Relaxed structures: Fddd RuAl2(111) on Pnma CaH2(011)

2 cells of RuAl2(111) on 1 of CaH2(011), with [01-1] along [100]; the film is strained by +4.3% and −3.5% in the plane and +0.3% along its normal. The learned potential PET-MAD placed the film on the substrate, for up to three pairs of terminations. DFT then relaxed up to 6 Å on each side of the interface, with the rest of the substrate held and the rest of the film rigid, and the same atoms of each slab alone.

The interface (48 Al, 24 Ca, 48 H and 24 Ru atoms), relaxed in r2SCAN+rVV10:
144
Lattice="5.8846 0 0 0 7.6349 0 0 0 53.76" pbc="T T F"
H 5.413 2.23 6.711
H 3.401 6.04 6.714
H 2.017 0.599 7.192
H 0.926 4.416 7.19
Ca 4.273 0.44 7.443
Ca 4.554 4.259 7.443
Ca 1.358 2.46 8.207
Ca 1.585 6.278 8.207
H 3.586 2.398 8.335
H 5.243 6.22 8.334
H 2.94 4.734 9.248
H 0.002 0.917 9.256
H 3.139 0.016 9.609
H 5.687 3.834 9.603
H 2.047 2.345 10.377
H 0.897 6.162 10.376
Ca 4.296 2.132 10.508
Ca 4.53 5.95 10.509
Ca 1.392 0.461 11.361
Ca 1.551 4.279 11.362
H 5.027 0.241 11.531
H 3.801 4.057 11.53
H 0.158 2.591 12.274
H 2.784 6.408 12.274
H 3.101 1.701 12.74
H 5.726 5.518 12.74
H 0.845 0.217 13.518
H 2.097 4.034 13.518
Ca 4.352 3.793 13.644
Ca 4.475 7.61 13.644
Ca 1.41 2.143 14.509
Ca 1.533 5.96 14.509
H 5.04 1.901 14.635
H 3.787 5.719 14.635
H 2.784 0.417 15.412
H 0.158 4.235 15.412
H 3.101 3.345 15.879
H 5.726 7.162 15.879
H 0.845 1.861 16.656
H 2.097 5.678 16.656
Ca 4.475 1.619 16.782
Ca 4.352 5.437 16.782
Ca 1.41 3.787 17.647
Ca 1.533 7.604 17.647
H 5.04 3.545 17.773
H 3.787 7.363 17.773
H 2.784 2.061 18.551
H 0.158 5.879 18.551
H 5.726 1.171 19.017
H 3.101 4.989 19.017
H 0.899 3.531 19.803
H 2.064 7.319 19.795
Ca 4.501 3.297 19.906
Ca 4.342 7.085 19.898
H 3.754 1.411 20.826
Ca 1.512 1.591 20.778
H 5.069 5.211 20.894
Ca 1.418 5.47 20.852
H 0.071 7.516 21.742
H 2.847 3.735 21.766
H 5.739 2.867 22.006
H 3.253 6.712 22.024
Ca 4.321 1.131 22.908
H 2.139 1.286 22.986
Ca 4.496 5.041 23.016
H 0.756 5.322 23.054
Ca 1.623 3.297 23.772
H 0.157 1.591 24.149
H 2.657 5.292 24.135
H 4.263 2.989 24.204
Ca 1.201 7.26 24.32
H 4.78 7.199 24.781
Al 5.344 2.261 25.586
Al 2.776 5.258 25.832
Al 2.731 1.288 26.447
Al 5.662 5.01 26.424
Ru 4.438 7.157 26.479
Ru 1.464 3.334 26.802
Ru 1.526 6.396 27.678
Al 0.506 1.055 27.822
Ru 4.415 2.591 27.77
Al 3.54 4.905 28.133
Al 3.312 0.274 28.837
Al 0.365 4.147 28.914
Al 2.382 2.644 29.225
Al 5.446 6.572 29.216
Al 5.273 1.891 30.076
Al 2.306 5.749 30.136
Ru 1.321 0.375 30.448
Ru 4.253 4.189 30.462
Ru 1.255 3.462 31.334
Ru 4.198 7.279 31.334
Al 3.187 1.912 31.657
Al 0.244 5.73 31.657
Al 0.144 1.154 32.554
Al 3.086 4.971 32.554
Al 5.148 3.535 32.903
Al 2.206 7.352 32.903
Al 2.099 2.779 33.8
Al 5.042 6.596 33.8
Ru 4.033 1.231 34.122
Ru 1.091 5.048 34.122
Ru 1.035 0.496 35.019
Ru 3.977 4.313 35.019
Al 0.024 2.763 35.342
Al 2.966 6.581 35.342
Al 2.866 2.005 36.239
Al 5.808 5.822 36.239
Al 4.927 0.569 36.588
Al 1.985 4.386 36.588
Al 4.821 3.63 37.485
Al 1.879 7.448 37.485
Ru 0.87 2.082 37.807
Ru 3.812 5.9 37.807
Ru 3.756 1.347 38.703
Ru 0.814 5.165 38.703
Al 2.745 3.615 39.027
Al 5.688 7.432 39.027
Al 5.587 2.856 39.923
Al 2.645 6.674 39.923
Al 1.764 1.42 40.273
Al 4.707 5.238 40.273
Al 4.6 0.664 41.17
Al 1.658 4.482 41.17
Ru 3.591 2.934 41.492
Ru 0.649 6.751 41.492
Ru 0.582 2.197 42.361
Ru 3.524 6.014 42.361
Al 2.526 0.658 42.73
Al 5.468 4.475 42.73
Al 2.416 3.671 43.612
Al 5.358 7.488 43.612
Al 4.491 2.25 44.002
Al 1.549 6.068 44.002
Al 1.303 1.522 44.809
Al 4.245 5.339 44.809
Ru 3.347 0.015 45.089
Ru 0.404 3.833 45.089
Ru 3.359 3.062 46.061
Ru 0.417 6.88 46.061
Al 5.074 1.361 46.553
Al 2.132 5.178 46.553
Al 2.134 0.901 47.087
Al 5.076 4.719 47.087

The strained slab of Fddd RuAl2(111) alone (48 Al and 24 Ru atoms), relaxed in r2SCAN+rVV10:
72
Lattice="5.8846 0 0 0 7.6349 0 0 0 34.56" pbc="T T F"
Al 5.738 1.634 6.602
Al 2.796 5.451 6.602
Al 2.763 1.211 7.16
Al 5.706 5.029 7.16
Ru 1.549 3.341 7.657
Ru 4.491 7.159 7.657
Ru 4.479 2.592 8.567
Ru 1.537 6.409 8.567
Al 0.654 1.095 8.906
Al 3.596 4.912 8.906
Al 3.308 0.354 9.701
Al 0.365 4.171 9.701
Al 2.467 2.768 10.09
Al 5.41 6.586 10.09
Al 5.267 1.955 10.961
Al 2.325 5.773 10.961
Ru 1.331 0.418 11.323
Ru 4.274 4.235 11.323
Ru 1.267 3.515 12.201
Ru 4.209 7.333 12.201
Al 3.198 1.965 12.524
Al 0.256 5.783 12.524
Al 0.156 1.207 13.42
Al 3.098 5.024 13.42
Al 5.16 3.588 13.77
Al 2.217 7.406 13.77
Al 2.111 2.832 14.667
Al 5.053 6.65 14.667
Ru 4.044 1.284 14.989
Ru 1.102 5.102 14.989
Ru 1.046 0.549 15.885
Ru 3.989 4.367 15.885
Al 0.035 2.817 16.209
Al 2.978 6.634 16.209
Al 2.877 2.058 17.105
Al 5.819 5.876 17.105
Al 4.939 0.622 17.454
Al 1.997 4.44 17.454
Al 4.832 3.684 18.352
Al 1.89 7.501 18.352
Ru 0.881 2.136 18.674
Ru 3.824 5.953 18.674
Ru 3.768 1.401 19.57
Ru 0.825 5.218 19.57
Al 2.757 3.668 19.894
Al 5.699 7.486 19.894
Al 5.599 2.91 20.79
Al 2.656 6.727 20.79
Al 1.776 1.474 21.139
Al 4.718 5.291 21.139
Al 4.612 0.718 22.037
Al 1.669 4.535 22.037
Ru 3.603 2.987 22.359
Ru 0.661 6.805 22.359
Ru 0.594 2.25 23.227
Ru 3.536 6.068 23.227
Al 2.538 0.711 23.596
Al 5.48 4.528 23.596
Al 2.427 3.724 24.478
Al 5.37 7.542 24.478
Al 4.502 2.304 24.869
Al 1.56 6.121 24.869
Al 1.315 1.575 25.675
Al 4.257 5.393 25.675
Ru 3.358 0.069 25.955
Ru 0.416 3.886 25.955
Ru 3.371 3.116 26.928
Ru 0.428 6.933 26.928
Al 5.086 1.414 27.419
Al 2.143 5.232 27.419
Al 2.145 0.955 27.954
Al 5.087 4.772 27.954
